Relaxed structures: amorphous SiO2/HfO2 with an oxide layer of 75% W and 25% Zr

Each slab has the added oxide between SiO2 below and HfO2 above. Learned potentials melted, quenched and relaxed it. DFT then relaxed only its middle, for up to 12 steps.

A slab (Hf24O118Si24W6Zr2), relaxed in r2SCAN:
174
Lattice="10.5 0 0 0 10.5 0 0 0 30" pbc="T T F"
O 3.506 0.895 5.074
O 6.03 0.002 5.201
O 0.724 1.404 5.224
O 8.492 1.073 5.302
O 3.828 8.836 5.513
Si 4.524 10.298 5.737
Si 2.151 1.126 5.957
Si 7.138 0.727 6.147
Si 9.848 1.529 6.081
O 7.426 4.479 6.13
O 1.508 7.546 6.074
O 4.62 3.964 6.186
O 1.972 4.996 6.283
O 9.909 5.659 6.364
O 9.697 3.078 6.488
Si 2.565 8.672 6.557
O 6.497 2.115 6.717
Si 0.924 6.165 6.748
O 1.912 10.171 6.679
Si 6.124 3.7 6.789
Si 8.919 4.444 6.836
O 2.488 2.455 6.853
Si 3.104 3.962 6.853
O 7.571 10.186 7.33
O 4.598 0.019 7.375
O 9.974 0.565 7.394
O 3.237 8.404 8.032
Si 8.942 10.105 8.213
O 6.092 4.233 8.332
O 3.309 4.565 8.319
O 0.801 6.593 8.317
O 9.435 8.549 8.447
O 8.658 4.427 8.455
Si 4.135 9.627 8.66
O 7.167 6.697 9.048
Si 7.254 5.044 9.086
Si 0.028 7.639 9.243
O 2.933 0.001 9.28
O 8.774 0.117 9.734
Si 2.638 4.089 9.781
O 5.278 9.528 9.786
O 2.572 2.478 9.883
O 1.098 4.492 10.091
O 1.064 8.533 10.056
O 9.619 6.64 10.205
Si 2.728 1.017 10.492
Si 8.001 6.844 10.477
O 8.754 2.552 10.576
O 7.676 5.16 10.721
Zr 9.785 4.223 10.944
O 3.7 4.638 10.851
Si 8.312 1.059 10.98
O 1.379 0.444 11.242
O 6.721 0.789 11.189
Si 5.367 10.417 11.197
O 4.116 0.949 11.334
O 7.863 8.143 11.401
Si 1.211 9.325 11.479
O 4.179 7.001 11.776
Si 4.025 5.447 12.2
O 2.563 8.925 12.223
O 10.387 8.837 12.256
O 9.003 0.677 12.421
O 5.211 9.351 12.394
O 5.475 5.002 12.744
Si 8.986 8.133 12.686
Si 3.988 8.319 12.695
O 9.957 3.975 12.762
O 9.02 6.567 12.931
O 2.857 5.188 13.276
O 8.52 9.037 13.936
O 7.397 3.904 14.249
Si 6.161 4.976 14.211
O 3.945 7.924 14.236
W 8.881 0.379 14.291
Hf 9.254 5.12 14.359
O 7.386 1.247 14.488
O 0.615 5.852 14.473
Si 2.067 5.276 14.696
O 10.285 1.28 14.838
O 6.76 6.342 14.767
O 1.495 8.881 15.036
O 4.459 1.483 15.228
O 5.104 4.227 15.215
O 2.195 3.882 15.55
Hf 6.212 2.522 15.707
O 10.005 3.802 15.796
O 2.902 6.195 15.785
W 2.868 8.253 15.806
O 2.032 0.824 16.221
O 6.425 8.626 16.217
O 8.707 10.253 16.235
O 8.768 5.721 16.299
O 3.857 9.634 16.303
Hf 0.899 2.454 16.461
O 6.173 0.669 16.85
W 3.693 1.17 16.876
Zr 6.957 6.659 16.873
O 7.625 3.082 16.957
Hf 3.837 4.573 16.994
O 5.201 5.987 17.221
W 7.269 9.822 17.25
O 4.853 2.791 17.32
W 9.042 4.154 17.498
O 2.12 7.908 17.522
O 2.55 2.654 17.791
O 10.02 2.513 17.852
O 7.606 8.133 18.265
O 7.66 5.241 18.375
O 3.909 0.322 18.465
O 10.254 4.886 18.657
O 3.51 4.916 18.935
O 0.763 9.932 18.861
O 7.219 10.378 19.086
O 0.005 7.458 19.153
W 1.579 8.308 19.271
O 3.516 8.222 19.657
O 7.046 3.068 19.759
Hf 3.413 3.042 20.074
O 5.83 6.756 20.306
Hf 7.327 8.369 20.312
O 2.147 1.454 20.403
Hf 7.109 4.998 20.379
Hf 0.281 0.547 20.524
Hf 7.134 1.352 20.547
O 4.887 1.585 20.535
Hf 10.318 5.837 20.485
Hf 3.849 6.182 20.523
O 8.48 6.717 20.548
Hf 3.794 10.341 20.451
O 9.121 1.513 20.569
O 1.798 6.76 20.555
O 5.074 4.352 20.939
O 2.107 4.173 20.997
O 8.982 4.349 21.027
O 8.903 9.392 21.004
O 1.824 9.452 20.975
O 5.566 9.462 20.988
O 3.659 0.249 22.598
O 0.164 0.251 22.594
O 7.162 0.25 22.6
O 0.165 5.5 22.59
O 3.65 5.501 22.59
O 7.155 5.5 22.586
O 0.164 2.974 22.793
O 3.662 2.973 22.791
O 7.166 2.975 22.788
O 0.158 8.225 22.785
O 3.657 8.225 22.791
O 7.159 8.224 22.782
Hf 1.912 4.091 23.078
Hf 5.412 4.09 23.072
Hf 8.915 4.089 23.075
Hf 1.908 9.342 23.079
Hf 5.409 9.342 23.082
Hf 8.91 9.342 23.078
Hf 0.164 1.503 24.182
Hf 3.663 1.504 24.181
Hf 7.165 1.507 24.181
Hf 0.158 6.756 24.175
Hf 3.655 6.752 24.176
Hf 7.157 6.754 24.171
O 5.405 5.461 24.541
O 8.908 5.463 24.542
O 1.911 0.211 24.553
O 5.412 0.212 24.555
O 8.917 0.211 24.552
O 1.915 2.654 24.609
O 5.416 2.654 24.601
O 8.913 2.654 24.608
O 1.909 5.462 24.552
O 1.904 7.904 24.605
O 5.41 7.901 24.604
O 8.905 7.904 24.602

A slab (Hf24O118Si24W6Zr2), relaxed in r2SCAN:
174
Lattice="10.5 0 0 0 10.5 0 0 0 30" pbc="T T F"
O 3.889 1.062 5.143
O 4.682 3.587 5.058
O 5.248 6.187 5.136
O 7.399 4.626 5.17
O 4.439 8.883 5.232
O 2.062 2.992 5.495
O 0.279 1.008 5.575
Si 5.783 4.693 5.554
O 9.86 3.636 5.746
Si 3.622 2.554 5.781
O 8.658 9.953 5.831
O 9.553 6.292 5.904
Si 5.192 7.603 5.931
Si 4.602 10.347 5.94
O 6.201 0.14 6.107
Si 0.587 2.57 6.067
Si 8.778 4.847 6.071
O 6.732 8.081 6.207
O 0.325 8.695 6.342
Si 10.162 10.208 6.372
Si 7.301 9.563 6.61
Si 10.303 7.266 6.996
O 5.727 4.439 7.146
O 4.367 7.405 7.301
O 3.867 2.398 7.401
O 4.069 10.345 7.485
O 8.222 4.952 7.617
O 1.017 6.368 7.612
O 0.714 2.523 7.683
O 10.142 0.188 7.926
O 9.318 7.638 8.24
O 7.586 9.566 8.213
Si 6.739 4.906 8.304
Si 4.22 1.172 8.427
Si 10.347 1.604 8.694
Si 4.479 6.776 8.774
O 3.24 5.72 8.928
O 5.981 6.191 8.916
O 8.945 2.35 8.995
O 5.688 1.343 9.128
Si 1.636 5.964 9.061
Si 8.502 8.649 9.201
O 6.853 3.895 9.526
O 3.202 0.989 9.672
O 0.958 4.643 9.765
O 4.295 7.893 9.913
O 0.589 1.382 10.085
Si 8.134 3.159 10.143
O 1.327 7.206 10.067
O 9.485 9.496 10.205
O 7.548 7.869 10.266
Si 6.153 1.173 10.698
O 9.069 4.276 10.855
O 6.51 10.134 10.945
O 7.45 2.052 11.111
Si 0.153 4.462 11.184
Si 3.482 0.751 11.263
Si 4.12 8.181 11.494
Si 6.963 8.71 11.541
O 4.856 1.538 11.613
O 3.623 9.699 11.631
Si 0.714 1.553 11.674
Si 1.32 7.174 11.701
Si 9.715 9.451 11.818
O 0.472 3.111 12.039
O 2.234 1.282 12.125
O 0.573 5.755 12.077
O 2.906 7.274 12.123
O 5.622 8.004 12.152
O 0.409 8.419 12.204
O 10.217 0.433 12.35
O 8.285 8.995 12.492
O 5.29 10.289 14.346
O 1.385 6.907 14.488
O 6.699 5.174 14.611
O 2.43 10.278 14.729
O 6.991 2.051 14.952
O 0.215 1.682 15.353
O 10.45 4.673 15.395
O 3.12 4.889 15.459
O 8.008 7.28 15.458
W 1.483 5.653 15.64
W 1 0.104 15.692
W 4.351 0.11 15.726
O 10.379 9.127 15.784
O 3.469 1.824 15.915
W 7.202 5.659 16.157
O 4.032 9.14 16.548
W 6.921 2.277 16.626
O 8.13 3.953 16.652
Hf 10.127 3.135 16.752
O 5.599 3.562 16.848
W 9.053 8.162 16.786
O 5.662 0.85 17.037
Zr 3.507 3.485 16.954
O 7.902 9.361 17.043
O 5.784 6.229 17.076
O 8.618 1.542 17.164
O 1.501 3.717 17.189
O 1.413 6.583 17.202
O 1.597 0.356 17.297
O 8.763 6.277 17.361
O 9.806 8.092 18.53
O 3.505 2.292 18.817
O 10.309 2.586 18.782
O 3.561 4.89 18.829
O 6.907 2.341 18.925
O 3.577 7.423 19.03
O 6.996 7.559 19.098
O 10.459 0.056 19.212
O 7.04 5.044 19.174
O 10.491 5.318 19.242
Hf 1.907 6.214 19.159
O 3.483 10.297 19.174
O 6.997 10.367 19.228
Hf 8.683 1.131 19.315
Hf 5.334 6.364 19.257
Hf 1.792 0.988 19.373
Zr 5.252 0.982 19.362
Hf 8.663 6.327 19.446
O 1.528 7.784 20.394
Hf 3.505 3.65 20.529
Hf 10.469 3.748 20.536
Hf 3.476 8.82 20.548
Hf 10.386 9.012 20.548
Hf 6.955 3.641 20.575
Hf 6.984 8.904 20.613
O 1.702 2.519 20.678
O 5.194 2.463 20.791
O 8.73 2.519 20.768
O 5.238 7.744 20.827
O 1.873 5.032 20.945
O 5.167 5.025 20.948
O 8.801 7.755 20.897
O 5.211 10.24 21.036
O 1.734 10.253 21.027
O 8.721 10.303 21.038
O 8.725 4.992 21.065
O 3.476 3.866 22.689
O 6.975 3.866 22.689
O 10.47 3.868 22.692
O 3.486 9.117 22.685
O 6.987 9.116 22.69
O 10.481 9.118 22.686
O 3.478 1.146 22.879
O 6.98 1.144 22.886
O 10.479 1.148 22.883
O 3.48 6.395 22.883
O 6.982 6.395 22.885
O 10.481 6.396 22.884
Hf 1.728 0.033 23.165
Hf 5.229 0.032 23.169
Hf 8.73 0.031 23.172
Hf 1.728 5.282 23.172
Hf 5.229 5.282 23.17
Hf 8.729 5.281 23.173
Hf 3.476 2.617 24.272
Hf 6.976 2.619 24.274
Hf 10.476 2.618 24.276
Hf 3.482 7.87 24.271
Hf 6.984 7.869 24.276
Hf 10.483 7.869 24.273
O 1.721 3.913 24.646
O 5.225 3.917 24.647
O 8.719 3.913 24.65
O 1.732 9.165 24.638
O 5.234 9.167 24.646
O 8.735 9.165 24.648
O 1.728 1.47 24.696
O 5.224 1.474 24.695
O 8.727 1.471 24.7
O 1.733 6.723 24.699
O 5.231 6.725 24.695
O 8.733 6.721 24.701

A slab (Hf24O118Si24W6Zr2), relaxed in r2SCAN:
174
Lattice="10.5 0 0 0 10.5 0 0 0 30" pbc="T T F"
O 6.951 3.549 5.004
O 6.337 0.711 5.074
O 8.089 6.135 5.33
O 4.456 2.57 5.375
O 9.718 8.455 5.386
Si 6.037 2.273 5.515
O 1.895 8.942 5.538
O 7.079 8.586 5.556
O 0.237 0.528 5.681
Si 8.378 7.651 5.922
O 2.039 2.406 6.011
Si 7.242 4.876 5.976
Si 0.393 9.435 5.98
O 4.548 9.423 6.045
Si 6.135 9.835 5.995
O 3.613 6.975 6.066
O 5.799 5.492 6.37
Si 3.227 8.515 6.393
O 9.952 2.892 6.502
Si 0.662 1.818 6.587
Si 3.451 2.865 6.63
O 3.433 4.455 6.912
Si 4.321 5.8 6.936
O 6.229 2.314 7.113
O 8.01 4.345 7.321
O 8.595 7.397 7.509
O 6.647 10.227 7.493
O 0.296 9.447 7.593
Si 8.977 3.139 7.785
O 3.767 2.085 8.047
O 2.76 8.645 7.967
Si 6.831 1.205 8.114
O 0.946 1.65 8.198
O 8.358 1.677 8.216
O 4.397 6.359 8.432
Si 1.286 8.733 8.655
O 0.512 7.299 8.831
Si 9.373 7.316 8.901
O 9.828 3.449 9.13
O 5.913 1.296 9.441
Si 4.373 1.847 9.511
Si 0.58 2.49 9.544
O 9.007 5.954 9.669
O 8.811 8.563 9.781
O 1.711 3.553 10.018
Si 4.421 6.435 10.061
O 1.223 9.485 10.052
O 3.406 0.785 10.256
O 4.396 3.175 10.426
O 2.886 5.994 10.45
O 4.757 7.957 10.564
O 0.276 1.402 10.707
O 5.66 5.634 10.809
Si 1.91 4.811 11.049
Si 9.315 5.691 11.24
Si 0.618 10.403 11.242
Si 8.662 8.614 11.4
O 0.385 5.255 11.476
O 8.095 4.668 11.66
O 7.076 8.9 11.737
Si 5.451 8.698 11.838
Si 3.385 0.503 11.865
O 9.761 9.737 11.874
Si 4.137 3.301 12.043
Si 6.532 4.978 12.043
O 9.097 7.146 11.976
O 4.647 10.046 12.135
O 2.851 4.275 12.273
O 1.895 10.479 12.267
O 3.715 1.873 12.646
O 5.582 3.787 12.609
O 5.101 7.863 13.214
O 6.744 5.967 13.32
W 6.01 7.085 14.607
O 7.841 7.819 14.73
O 8.311 1.043 15.034
O 9.478 5.46 15.097
O 4.741 0.884 15.217
O 4.943 5.925 15.279
O 2.538 4.61 15.621
O 0.001 8.023 15.64
O 5.527 8.633 15.711
W 9.051 6.933 15.82
O 0.155 1.395 16.264
W 5.356 10.33 16.409
O 7.062 6.361 16.534
W 8.9 1.098 16.632
O 5.998 3.76 17.008
O 6.87 0.453 17.101
W 2.294 4.685 17.295
O 1.656 6.43 17.527
Zr 0.792 8.27 17.53
O 1.574 10.05 17.464
O 8.623 2.658 17.579
O 0.871 3.605 17.558
O 9.241 10 17.615
Zr 1.633 1.533 17.661
W 6.001 5.304 17.662
O 4.24 5.941 17.737
O 9.396 6.857 17.65
O 4.127 10.264 17.718
O 3.298 3.045 17.825
O 7.353 5.364 19.068
O 0.078 1.371 19.192
O 10.422 8.311 19.414
O 2.583 1.228 19.547
O 5.102 4.656 19.493
O 5.069 8.231 19.5
O 2.547 8.259 19.463
O 5.082 1.316 19.599
Hf 9.217 2.912 19.552
O 2.49 4.844 19.584
O 9.988 4.793 19.62
O 7.86 8.34 19.583
O 7.971 1.207 19.676
Hf 9.099 6.62 19.718
Hf 9.07 9.996 19.732
Hf 3.841 6.571 19.83
Hf 3.972 9.989 19.778
Hf 3.916 2.966 19.871
Hf 1.08 4.794 21.042
Hf 6.492 4.79 21.047
Hf 6.472 8.27 21.046
Hf 1.235 1.269 21.061
Hf 6.499 1.29 21.052
Hf 1.269 8.312 21.052
O 0.108 2.953 21.183
O 7.918 3.218 21.234
O 0.088 6.608 21.21
O 0.079 10.08 21.16
O 5.306 6.491 21.267
O 5.375 10.013 21.265
O 5.38 3.061 21.382
O 7.877 6.469 21.444
O 2.631 3.001 21.478
O 2.608 6.584 21.491
O 2.647 10.005 21.467
O 7.872 9.995 21.518
O 1.495 1.289 23.145
O 1.495 4.79 23.146
O 1.496 8.289 23.147
O 6.744 1.29 23.151
O 6.744 4.789 23.152
O 6.745 8.288 23.151
O 4.022 1.284 23.347
O 9.27 1.284 23.347
O 4.022 4.784 23.345
O 9.271 4.785 23.346
O 4.024 8.284 23.343
O 9.273 8.284 23.347
Hf 2.91 3.034 23.63
Hf 8.158 3.035 23.635
Hf 2.91 6.534 23.629
Hf 8.159 6.534 23.635
Hf 2.91 10.034 23.63
Hf 8.159 10.033 23.636
Hf 0.247 1.284 24.731
Hf 5.495 1.283 24.736
Hf 0.246 4.784 24.732
Hf 5.494 4.784 24.735
Hf 0.247 8.282 24.733
Hf 5.495 8.283 24.734
O 1.542 3.035 25.102
O 6.791 3.036 25.109
O 1.543 6.537 25.104
O 6.79 6.537 25.109
O 1.542 10.038 25.103
O 6.791 10.036 25.108
O 4.35 3.035 25.157
O 9.602 3.035 25.157
O 4.349 6.534 25.157
O 9.601 6.533 25.16
O 4.35 10.034 25.158
O 9.602 10.034 25.159

A slab (Hf24O118Si24W6Zr2), relaxed in r2SCAN:
174
Lattice="10.5 0 0 0 10.5 0 0 0 30" pbc="T T F"
O 7.549 8.555 5.006
O 10.416 8.448 5.143
O 9.002 6.321 5.188
O 5.518 10.246 5.351
O 6.22 2.295 5.538
Si 8.935 7.883 5.548
O 3.552 1.296 5.648
O 8.865 1.651 5.731
O 2.024 6.709 5.8
O 2.268 9.375 5.76
O 0.997 1.225 5.876
O 0.493 4.634 5.946
Si 5.123 1.172 6.028
O 8.237 4.099 5.997
Si 1.264 8.144 6.047
Si 6.49 9.203 6.085
Si 7.66 2.62 6.25
Si 9.44 5.14 6.216
Si 2.34 0.419 6.282
Si 10.136 1.412 6.701
Si 1.809 5.321 6.667
O 5.609 8.139 6.941
O 3.163 4.462 6.969
O 7.305 10.165 7.133
O 8.773 8.165 7.156
O 9.89 0.076 7.579
O 0.75 8.021 7.596
O 5.156 1.197 7.666
O 10.246 2.674 7.73
O 9.471 5.821 7.694
O 2.434 0.303 7.892
O 7.465 2.416 7.854
Si 8.641 9.618 7.858
O 1.423 5.681 8.22
O 5.323 3.706 8.366
Si 4.047 4.688 8.361
O 4.529 6.225 8.372
Si 0.167 6.698 8.392
Si 5.025 7.752 8.417
Si 6.013 2.256 8.563
O 3.753 8.69 8.833
Si 2.873 9.971 9.226
Si 10.105 2.672 9.401
O 8.488 9.375 9.409
O 6.14 8.135 9.582
O 3.215 4.177 9.654
O 1.139 2.401 9.902
O 10.252 7.118 9.861
O 9.009 1.579 10.023
O 6.285 1.745 10.02
O 9.692 4.092 10.104
O 1.634 9.346 10.088
O 3.706 0.383 10.282
Si 7.357 8.812 10.411
Si 2.23 3.384 10.659
Si 7.615 1.31 10.826
Si 9.663 7.379 11.347
O 8.072 7.707 11.331
O 7.183 10.22 11.283
O 1.389 4.501 11.468
Si 10.273 4.49 11.61
O 3.053 2.455 11.695
Si 1.486 9.144 11.693
Si 3.423 0.884 11.822
O 10.438 8.685 11.959
O 9.831 5.97 12.111
O 7.417 1.994 12.242
O 2.287 7.869 12.372
O 2.14 10.483 12.357
O 9.8 3.338 12.611
O 4.722 0.713 12.78
Zr 6.577 0.689 13.48
O 4.577 7.932 13.671
O 6.872 9.162 14.003
W 2.812 7.402 14.112
Si 9.445 3.044 14.176
O 2.462 5.724 14.241
O 8.642 1.609 14.381
O 8.588 4.277 14.753
O 0.343 2.889 14.995
W 5.867 8.118 15.095
O 1.639 8.285 15.105
O 6.73 6.594 15.216
O 4.514 4.114 15.349
O 10.338 10.2 15.415
O 6.591 0.813 15.508
O 9.583 7.248 15.601
O 4.051 7.033 15.843
O 4.54 9.668 15.776
Hf 8.649 0.666 16.206
Hf 8.484 5.493 16.328
W 10.405 8.634 16.337
W 3.893 5.244 16.459
O 6.562 8.73 16.71
Zr 0.665 3.254 16.906
W 5.427 0.202 17.011
O 10.166 4.934 17.103
O 4.505 1.602 17.223
O 2.309 4.717 17.212
O 9.367 2.116 17.275
O 8.964 9.297 17.276
O 7.461 4.159 17.43
O 1.903 1.764 17.68
O 0.976 8.287 17.728
O 7.222 0.778 17.791
O 4.971 5.239 17.832
O 7.921 6.691 18.081
Hf 7.757 2.528 18.689
Hf 7.173 8.478 18.722
O 5.446 9.864 18.727
O 0.647 3.318 19.142
Hf 6.73 5.284 19.112
O 0.596 0.143 19.243
O 3.028 10.483 19.182
O 5.977 3.27 19.252
O 2.674 6.927 19.349
O 5.768 7.122 19.3
O 3.097 3.259 19.372
W 2.001 1.583 19.5
Hf 2.048 5.018 19.599
Hf 1.856 8.826 19.588
O 8.408 4.277 19.847
O 8.428 9.252 19.987
O 8.823 1.721 20.228
Hf 4.703 10.358 20.728
Hf 9.762 10.418 20.735
Hf 4.66 3.282 20.76
Hf 9.934 3.462 20.766
Hf 4.426 7.005 20.798
O 3.337 1.549 20.925
O 3.492 5.121 20.943
O 3.366 8.747 20.966
O 0.779 1.752 21.13
O 0.723 5.034 21.088
O 5.957 5.175 21.076
O 0.624 8.846 21.107
O 5.845 1.555 21.202
O 5.875 8.741 21.211
O 4.747 3.427 22.839
O 9.999 3.43 22.829
O 4.748 6.923 22.838
O 9.999 6.922 22.829
O 4.752 10.423 22.837
O 10.002 10.422 22.829
O 2.027 3.418 23.031
O 7.274 3.422 23.034
O 2.027 6.918 23.033
O 7.276 6.921 23.034
O 2.029 10.419 23.028
O 7.277 10.421 23.03
Hf 0.917 1.667 23.313
Hf 6.164 1.671 23.323
Hf 0.913 5.169 23.316
Hf 6.162 5.172 23.324
Hf 0.916 8.667 23.314
Hf 6.165 8.672 23.322
Hf 3.497 3.417 24.423
Hf 8.752 3.421 24.416
Hf 3.499 6.917 24.423
Hf 8.753 6.92 24.417
Hf 3.499 10.417 24.42
Hf 8.753 10.42 24.414
O 2.352 1.666 24.844
O 4.795 1.671 24.794
O 7.607 1.67 24.844
O 10.047 1.673 24.783
O 2.351 5.166 24.846
O 4.792 5.172 24.797
O 7.605 5.171 24.847
O 10.045 5.174 24.79
O 2.352 8.669 24.844
O 4.794 8.67 24.794
O 7.606 8.672 24.845
O 10.047 8.67 24.785

A slab (Hf24O118Si24W6Zr2), relaxed in r2SCAN:
174
Lattice="10.5 0 0 0 10.5 0 0 0 30" pbc="T T F"
O 5.884 4.93 5.018
O 6.747 2.186 5.105
O 7.482 9.965 5.171
O 4.007 6.961 5.303
O 6.456 7.503 5.316
O 4.28 2.982 5.467
O 2.08 8.963 5.511
O 2.395 1.121 5.587
O 1.597 6.34 5.64
Si 5.82 3.424 5.674
O 1.711 3.65 5.671
Si 5.43 6.338 5.746
Si 7.099 0.85 5.971
Si 2.645 7.499 5.992
O 8.898 7.745 6.029
Si 7.484 8.54 5.982
Si 2.865 2.581 6.107
O 9.919 5.189 6.09
Si 1.023 4.974 6.282
Si 1.762 10.338 6.341
O 0.201 0.15 6.671
O 5.765 0.5 6.871
Si 9.241 6.435 6.919
O 8.332 1.097 6.991
O 6.34 3.605 7.215
O 5.428 6.012 7.361
O 7.07 8.876 7.53
O 7.943 5.783 7.611
O 2.886 7.628 7.597
O 3.097 2.569 7.707
Si 9.657 0.679 7.801
O 2.472 10.2 7.785
O 1.308 4.886 7.884
Si 6.574 5.019 7.998
O 10.321 6.966 8.041
Si 6.027 9.979 8.121
Si 3.154 8.936 8.519
O 10.076 2.051 8.595
O 4.735 9.194 8.649
Si 0.49 5.773 8.935
O 9.465 10.074 9.017
O 6.634 0.347 9.326
Si 3.04 2.657 9.293
O 9.953 4.624 9.442
O 6.55 4.875 9.582
Si 10.483 3.092 9.746
O 3.641 1.272 9.905
O 1.57 2.922 9.885
O 3.893 3.878 9.95
O 2.502 8.761 9.958
O 1.434 6.277 10.105
Si 9.382 9.763 10.644
Si 6.865 0.961 10.797
O 7.002 2.579 10.771
Si 6.788 4.163 11.009
O 8.819 8.332 11.19
O 0.425 9.877 11.212
O 8.292 0.342 11.285
O 9.936 2.953 11.26
Si 1.895 9.189 11.392
Si 3.937 1.024 11.494
Si 3.92 4.026 11.584
O 5.522 0.633 11.685
O 8.113 4.826 11.703
Si 1.581 6.168 11.713
O 5.464 4.458 11.924
O 2.981 10.291 11.976
O 2.839 5.164 12.064
O 3.654 2.506 12.182
Si 9.583 4.238 12.209
O 0.163 5.502 12.223
O 1.788 7.729 12.196
Hf 8.103 7.674 12.97
O 6.333 8.372 13.35
O 9.511 3.669 13.683
O 7.779 5.987 14.087
O 1.732 10.161 14.309
O 9.029 8.451 14.425
O 9.388 0.738 14.621
Hf 5.458 8.505 15.1
Zr 9.075 2.56 15.249
O 7.259 3.66 15.344
O 3.495 8.007 15.3
O 4.277 3.972 15.637
O 4.436 10.306 15.636
W 7.312 5.42 15.738
Hf 8.794 9.844 15.845
W 2.56 9.875 15.761
O 5.948 6.693 15.868
O 6.825 9.5 16.208
O 10.248 3.412 16.531
O 8.796 5.8 16.602
O 1.541 5.841 16.735
O 1.55 8.639 16.747
O 2.169 0.795 16.791
O 8.303 1.201 16.849
O 5.564 1.97 17.133
Zr 3.105 7.016 17.117
W 4.827 3.617 17.21
O 6.421 4.696 17.543
Hf 0.089 4.996 17.616
O 9.586 9.588 17.682
Hf 5.495 10.481 17.662
O 4.508 8.63 17.793
O 4.285 5.559 18.018
O 3.398 3.097 18.209
O 0.123 1.56 18.396
W 8.934 1.096 18.626
Hf 0.472 8.345 18.596
Hf 2.212 1.531 18.8
O 9.941 6.588 18.836
O 7.078 0.099 18.936
O 3.944 0.44 18.913
O 2.322 7.485 18.914
O 8.172 2.686 19.078
O 1.021 4.009 19.164
W 5.711 5.856 19.318
O 7.289 6.716 19.332
O 1.601 10.011 19.271
Hf 3.584 8.945 19.849
O 5.92 4.335 20.201
O 4.676 6.975 20.189
O 9.279 0.284 20.27
O 10.396 8.466 20.543
Hf 8.957 6.922 20.748
O 5.243 9.54 20.694
O 1.688 1.666 20.805
Hf 7.807 3.397 20.969
W 0.895 4.043 21.012
Hf 6.996 10.204 21.01
O 9.791 3.069 21.09
O 0.05 5.576 21.18
Hf 0.771 10.248 21.15
O 2.488 4.689 21.517
O 8.025 5.294 21.535
O 7.927 8.534 21.506
O 2.43 9.063 21.491
O 7.381 1.607 21.596
O 1.162 3.423 23.202
O 6.413 3.422 23.196
O 1.164 6.921 23.191
O 6.415 6.923 23.189
O 1.166 10.435 23.192
O 6.417 10.433 23.194
O 3.687 3.422 23.396
O 8.938 3.426 23.399
O 3.687 6.919 23.38
O 8.938 6.927 23.387
O 3.691 10.426 23.382
O 8.941 10.429 23.39
Hf 2.571 1.673 23.681
Hf 7.822 1.677 23.683
Hf 2.57 5.17 23.681
Hf 7.823 5.175 23.678
Hf 2.575 8.673 23.669
Hf 7.825 8.677 23.677
Hf 5.158 3.421 24.778
Hf 10.406 3.425 24.785
Hf 5.155 6.92 24.768
Hf 10.407 6.926 24.774
Hf 5.157 10.422 24.773
Hf 10.41 10.427 24.776
O 6.446 5.174 25.145
O 1.198 8.677 25.136
O 6.446 8.674 25.14
O 1.198 1.672 25.155
O 4.007 1.668 25.207
O 6.446 1.674 25.153
O 9.259 1.675 25.212
O 1.197 5.177 25.152
O 4.008 5.175 25.204
O 9.257 5.181 25.206
O 4.008 8.671 25.194
O 9.259 8.676 25.205
